Relaxed crystal structures

LaVO4 (I41/a), relaxed in r2SCAN+rVV10:
{"group": "I4_1/a", "origin": 2, "cell": {"a": 5.183, "c": 11.905}, "sites": [["La", "4a", 0, 0.25, 0.125], ["V", "4b", 0, 0.25, 0.625], ["O", "16f", 0.1277, 0.0022, 0.7028]]}
